Relaxed structures: Fm-3m Xe(100) on Cm B4C(010)

4 cells of Xe(100) on 2 of B4C(010), with [01-1] along [100]; the film is strained by +4.4% and −1.2% in the plane and −1.2% along its normal. The learned potential PET-MAD placed the film on the substrate, for up to three pairs of terminations. DFT then relaxed up to 6 Å on each side of the interface, with the rest of the substrate held and the rest of the film rigid, and the same atoms of each slab alone.

The interface (B144C36Xe24), relaxed in r2SCAN+rVV10:
204
Lattice="-4.2107 7.6664 0 -5.8719 -7.6664 0 0 0 50.4" pbc="T T F"
B -8.148 0.156 7.506
B -3.107 0.155 7.506
B -8.437 1.666 7.754
B -3.396 1.666 7.754
B -9.61 0.518 8.134
B -4.569 0.518 8.134
B -7.966 -1.323 8.248
B -2.925 -1.323 8.248
B -7.037 1.213 8.599
B -1.996 1.214 8.599
C -7.85 2.494 8.899
C -2.809 2.494 8.899
B -6.437 -1.01 9.044
B -1.396 -1.01 9.044
C -5.767 0.466 8.991
C -0.726 0.466 8.991
B -2.971 -3.769 9.055
C -3.822 -2.376 9.052
B -2.14 3.897 9.055
C -2.992 5.29 9.052
B -5.477 -2.452 9.164
B -4.647 5.214 9.164
B -6.482 -3.641 9.928
B -5.651 4.025 9.928
B -7.948 -1.131 10
B -2.907 -1.131 10
B -5.859 -6.654 10.349
B -5.028 1.012 10.349
B -8.519 1.953 10.339
B -3.478 1.953 10.339
B -7.951 -2.816 10.507
B -2.909 -2.816 10.507
B -6.482 -1.926 10.516
B -5.651 5.741 10.516
B -5.857 -4.936 10.87
B -8.549 0.205 10.886
B -3.508 0.205 10.886
B -5.026 2.73 10.87
B -5.878 -7.653 11.795
B -4.303 -4.74 11.791
C -3.639 -3.299 11.834
B -4.714 -2.356 11.836
C -5.764 -1.384 11.824
B -5.047 0.014 11.795
B -7.539 1.423 11.775
B -2.498 1.423 11.775
C -5.902 1.493 11.775
C -0.86 1.493 11.775
B -3.472 2.927 11.791
C -2.809 4.367 11.834
B -3.884 5.31 11.836
C -4.933 6.282 11.824
B -5.842 -4.933 12.694
B -8.553 0.189 12.702
B -3.511 0.189 12.702
B -5.011 2.734 12.694
B -5.833 -6.65 13.23
B -7.939 -2.817 13.153
B -2.897 -2.817 13.153
B -6.441 -1.911 13.167
B -5.003 1.016 13.23
B -8.547 1.923 13.216
B -3.506 1.923 13.216
B -5.611 5.756 13.167
B -6.447 -3.645 13.681
B -7.947 -1.1 13.689
B -2.906 -1.1 13.689
B -5.617 4.022 13.681
B -2.936 -3.835 14.589
B -5.445 -2.415 14.589
C -3.792 -2.328 14.589
B -6.409 -0.895 14.589
B -1.368 -0.895 14.589
C -5.735 0.557 14.589
C -0.693 0.557 14.589
B -6.824 1.486 14.589
B -1.782 1.486 14.589
C -7.887 2.435 14.589
C -2.846 2.435 14.589
B -2.106 3.832 14.589
B -4.614 5.252 14.589
C -2.962 5.339 14.589
B -6.447 -3.645 15.498
B -7.947 -1.1 15.49
B -2.906 -1.1 15.49
B -5.617 4.022 15.498
B -5.833 -6.65 15.949
B -5.003 1.016 15.949
B -7.939 -2.817 16.026
B -2.897 -2.817 16.026
B -6.441 -1.911 16.012
B -8.547 1.923 15.963
B -3.506 1.923 15.963
B -5.611 5.756 16.012
B -5.842 -4.933 16.485
B -8.553 0.189 16.476
B -3.511 0.189 16.476
B -5.011 2.734 16.485
B -4.304 -4.728 17.385
C -3.629 -3.277 17.385
B -4.718 -2.347 17.385
C -5.782 -1.398 17.385
B -5.042 -0.002 17.385
B 0 -0.002 17.385
B -7.55 1.418 17.385
B -2.509 1.418 17.385
C -5.897 1.506 17.385
C -0.856 1.506 17.385
B -3.473 2.938 17.385
C -2.799 4.39 17.385
B -3.888 5.319 17.385
C -4.951 6.268 17.385
B -5.842 -4.933 18.285
B -8.553 0.189 18.294
B -3.511 0.189 18.294
B -5.011 2.734 18.285
B -7.939 -2.817 18.745
B -2.897 -2.817 18.745
B -5.833 -6.65 18.822
B -6.441 -1.911 18.758
B -5.003 1.016 18.822
B -8.547 1.923 18.808
B -3.506 1.923 18.808
B -5.611 5.756 18.758
B -6.447 -3.645 19.272
B -7.947 -1.1 19.281
B -2.906 -1.1 19.281
B -5.617 4.022 19.272
C -5.766 0.54 20.135
C -0.724 0.54 20.136
B -7.977 -3.815 20.189
B -2.936 -3.816 20.189
B -5.439 -2.405 20.198
C -3.792 -2.326 20.198
B -6.416 -0.906 20.186
B -1.374 -0.905 20.187
B -6.85 1.474 20.152
B -1.808 1.474 20.153
C -7.878 2.459 20.162
C -2.835 2.459 20.16
B -4.609 5.261 20.197
C -2.961 5.341 20.198
B -6.448 -3.619 21.091
B -7.957 -1.106 21.107
B -2.915 -1.107 21.107
B -5.617 4.047 21.088
B -5.849 -6.654 21.449
B -5.018 1.014 21.446
B -8.593 1.903 21.466
B -3.55 1.902 21.464
B -7.959 -2.812 21.646
B -2.918 -2.813 21.646
B -6.405 -1.887 21.643
B -5.575 5.779 21.643
B -5.835 -4.959 21.96
B -8.595 0.192 22.024
B -3.553 0.193 22.023
B -5.003 2.708 21.953
B -7.603 1.367 22.834
B -2.563 1.368 22.836
B -5.897 -7.607 22.919
B -5.068 0.064 22.916
C -5.959 1.449 22.907
C -0.918 1.446 22.914
B -3.524 2.811 22.948
B -4.354 -4.855 22.95
C -3.614 -3.366 23.038
C -2.784 4.3 23.038
C -5.704 -1.353 23.085
C -4.876 6.31 23.086
B -4.856 -2.625 23.531
B -4.027 5.037 23.533
B -5.93 -5.125 23.707
B -5.105 2.548 23.698
B -7.437 -3.444 23.905
B -6.606 4.21 23.909
B -6.301 -2.19 24.211
B -5.474 5.47 24.205
B -5.971 -3.663 24.531
B -5.143 4 24.537
Xe -6.097 0.594 26.81
Xe -4.351 7.355 26.934
Xe -2.659 3.081 27.307
Xe -3.814 -2.975 27.471
Xe -7.062 -1.832 30.238
Xe -3.109 0.141 30.246
Xe -4.996 -5.703 30.4
Xe -5.136 3.908 30.453
Xe -4.013 -2.791 33.394
Xe -6.118 1.042 33.394
Xe -2.129 2.958 33.394
Xe -4.235 6.792 33.394
Xe -4.954 -5.666 36.416
Xe -7.06 -1.833 36.416
Xe -3.071 0.084 36.416
Xe -5.176 3.917 36.416
Xe -4.021 -2.777 39.51
Xe -6.126 1.056 39.51
Xe -2.137 2.972 39.51
Xe -4.243 6.806 39.51
Xe -4.947 -5.671 42.671
Xe -7.052 -1.838 42.671
Xe -3.064 0.078 42.671
Xe -5.169 3.912 42.671

The strained slab of Fm-3m Xe(100) alone (Xe24), relaxed in r2SCAN+rVV10:
24
Lattice="-4.2107 7.6664 0 -5.8719 -7.6664 0 0 0 28.8" pbc="T T F"
Xe -4.007 -2.792 6.656
Xe -6.11 1.042 6.665
Xe -2.123 2.959 6.667
Xe -4.228 6.795 6.662
Xe -4.937 -5.657 9.796
Xe -7.05 -1.827 9.791
Xe -3.062 0.089 9.795
Xe -5.164 3.93 9.796
Xe -3.999 -2.782 12.867
Xe -6.105 1.051 12.867
Xe -2.116 2.968 12.867
Xe -4.221 6.801 12.867
Xe -4.941 -5.657 15.89
Xe -7.046 -1.823 15.89
Xe -3.058 0.093 15.89
Xe -5.163 3.926 15.89
Xe -4.007 -2.768 18.984
Xe -6.113 1.065 18.984
Xe -2.124 2.982 18.984
Xe -4.229 6.815 18.984
Xe -4.934 -5.662 22.144
Xe -7.039 -1.829 22.144
Xe -3.05 0.088 22.144
Xe -5.156 3.921 22.144

The interface (B144C36Xe24), relaxed in r2SCAN+rVV10:
204
Lattice="-4.2107 7.6664 0 -5.8719 -7.6664 0 0 0 50.4" pbc="T T F"
B -7.909 -2.794 7.588
B -2.868 -2.794 7.588
B -6.504 -1.964 7.581
B -5.673 5.702 7.581
B -6.505 -3.498 8.115
B -7.902 -1.258 8.124
B -2.861 -1.258 8.124
B -5.674 4.168 8.115
B -6.783 1.477 8.642
B -1.742 1.477 8.642
B -5.41 -2.394 8.901
C -3.813 -2.364 8.921
B -6.355 -0.844 8.876
B -1.313 -0.844 8.876
B -7.187 3.764 8.891
B -2.145 3.764 8.891
B -4.579 5.272 8.901
C -2.983 5.303 8.921
C -5.774 0.559 9.003
C -0.733 0.559 9.003
C -7.809 2.388 8.994
C -2.768 2.388 8.994
B -6.448 -3.657 9.837
B -7.942 -1.081 9.834
B -2.9 -1.081 9.834
B -5.618 4.009 9.837
B -5.831 -6.647 10.251
B -7.953 -2.82 10.34
B -2.912 -2.82 10.34
B -6.437 -1.906 10.324
B -5 1.019 10.251
B -8.55 1.908 10.258
B -3.508 1.908 10.258
B -5.606 5.761 10.324
B -5.835 -4.943 10.808
B -8.56 0.198 10.801
B -3.519 0.198 10.801
B -5.004 2.723 10.808
B -4.301 -4.74 11.694
C -3.617 -3.285 11.7
B -4.697 -2.349 11.744
C -5.771 -1.406 11.693
B -5.045 0.007 11.697
B -0.004 0.007 11.697
B -7.541 1.414 11.7
B -2.5 1.414 11.7
C -5.901 1.499 11.706
C -0.86 1.499 11.706
B -3.47 2.926 11.694
C -2.786 4.381 11.7
B -3.866 5.317 11.744
C -4.94 6.261 11.693
B -5.842 -4.933 12.598
B -8.553 0.189 12.606
B -3.511 0.189 12.606
B -5.011 2.734 12.598
B -5.833 -6.65 13.134
B -7.939 -2.817 13.057
B -2.897 -2.817 13.057
B -6.441 -1.911 13.071
B -5.003 1.016 13.134
B -8.547 1.923 13.12
B -3.506 1.923 13.12
B -5.611 5.756 13.071
B -6.447 -3.645 13.585
B -7.947 -1.1 13.593
B -2.906 -1.1 13.593
B -5.617 4.022 13.585
B -2.936 -3.835 14.493
B -5.445 -2.415 14.493
C -3.792 -2.328 14.493
B -6.409 -0.895 14.493
B -1.368 -0.895 14.493
C -5.735 0.557 14.493
C -0.693 0.557 14.493
B -6.824 1.486 14.493
B -1.782 1.486 14.493
C -7.887 2.435 14.493
C -2.846 2.435 14.493
B -2.106 3.832 14.493
B -4.614 5.252 14.493
C -2.962 5.339 14.493
B -6.447 -3.645 15.402
B -7.947 -1.1 15.393
B -2.906 -1.1 15.393
B -5.617 4.022 15.402
B -5.833 -6.65 15.853
B -7.939 -2.817 15.93
B -2.897 -2.817 15.93
B -6.441 -1.911 15.916
B -5.003 1.016 15.853
B -8.547 1.923 15.866
B -3.506 1.923 15.866
B -5.611 5.756 15.916
B -5.842 -4.933 16.389
B -8.553 0.189 16.38
B -3.511 0.189 16.38
B -5.011 2.734 16.389
B -4.304 -4.728 17.289
C -3.629 -3.277 17.289
B -4.718 -2.347 17.289
C -5.782 -1.398 17.289
B -5.042 -0.002 17.289
B 0 -0.002 17.289
B -7.55 1.418 17.289
B -2.509 1.418 17.289
C -5.897 1.506 17.289
C -0.856 1.506 17.289
B -3.473 2.938 17.289
C -2.799 4.39 17.289
B -3.888 5.319 17.289
C -4.951 6.268 17.289
B -5.842 -4.933 18.189
B -8.553 0.189 18.198
B -3.511 0.189 18.198
B -5.011 2.734 18.189
B -7.939 -2.817 18.648
B -2.897 -2.817 18.648
B -5.833 -6.65 18.725
B -6.441 -1.911 18.662
B -5.003 1.016 18.725
B -8.547 1.923 18.712
B -3.506 1.923 18.712
B -5.611 5.756 18.662
B -6.447 -3.645 19.176
B -7.947 -1.1 19.185
B -2.906 -1.1 19.185
B -5.617 4.022 19.176
B -7.976 -3.818 20.094
B -2.936 -3.819 20.094
B -5.442 -2.415 20.094
C -3.793 -2.323 20.083
B -6.414 -0.908 20.093
B -1.372 -0.907 20.093
C -5.739 0.554 20.082
C -0.695 0.554 20.084
B -6.829 1.489 20.067
B -1.784 1.488 20.067
C -7.888 2.447 20.085
C -2.843 2.447 20.083
B -4.611 5.253 20.093
C -2.961 5.344 20.082
B -6.453 -3.63 20.987
B -7.946 -1.12 20.975
B -2.903 -1.122 20.973
B -5.623 4.039 20.985
B -5.843 -6.671 21.442
B -5.011 0.995 21.436
B -3.491 1.918 21.449
B -6.441 -1.927 21.547
B -8.533 1.918 21.454
B -5.608 5.74 21.548
B -7.951 -2.816 21.564
B -2.908 -2.816 21.565
B -3.497 0.174 21.942
B -5.858 -4.921 21.97
B -8.54 0.174 21.95
B -5.029 2.746 21.96
C -3.676 -3.263 22.837
B -7.526 1.411 22.85
B -2.481 1.413 22.843
C -5.917 1.467 22.822
C -0.872 1.469 22.833
C -2.849 4.406 22.834
B -4.252 -4.674 22.907
C -5.765 -1.467 22.871
B -5.076 -0.132 22.874
B -3.421 2.994 22.901
C -4.937 6.203 22.874
B -4.244 7.535 22.879
B -4.693 -2.346 23.212
B -3.863 5.326 23.212
B -5.786 -5.106 23.69
B -8.592 0.261 23.688
B -3.552 0.268 23.677
B -4.959 2.557 23.672
B -4.964 1.021 24.143
B -5.791 -6.646 24.151
B -8.601 1.822 24.171
B -3.564 1.823 24.163
Xe -7.341 2.729 26.829
Xe -2.933 3.778 26.81
Xe -5.42 -1.351 26.869
Xe -1.2 -0.189 26.867
Xe -4.264 1.289 29.899
Xe -6.073 -4.585 29.954
Xe -8.309 -0.651 29.962
Xe -2.137 -2.689 30.118
Xe -5.2 -1.643 33.153
Xe -1.211 0.274 33.153
Xe -7.305 2.19 33.153
Xe -3.316 4.107 33.153
Xe -6.141 -4.518 36.175
Xe -2.153 -2.601 36.175
Xe -8.247 -0.685 36.175
Xe -4.258 1.232 36.175
Xe -5.208 -1.629 39.27
Xe -1.219 0.287 39.27
Xe -7.313 2.204 39.27
Xe -3.324 4.121 39.27
Xe -6.134 -4.523 42.43
Xe -2.146 -2.607 42.43
Xe -8.239 -0.69 42.43
Xe -4.251 1.227 42.43
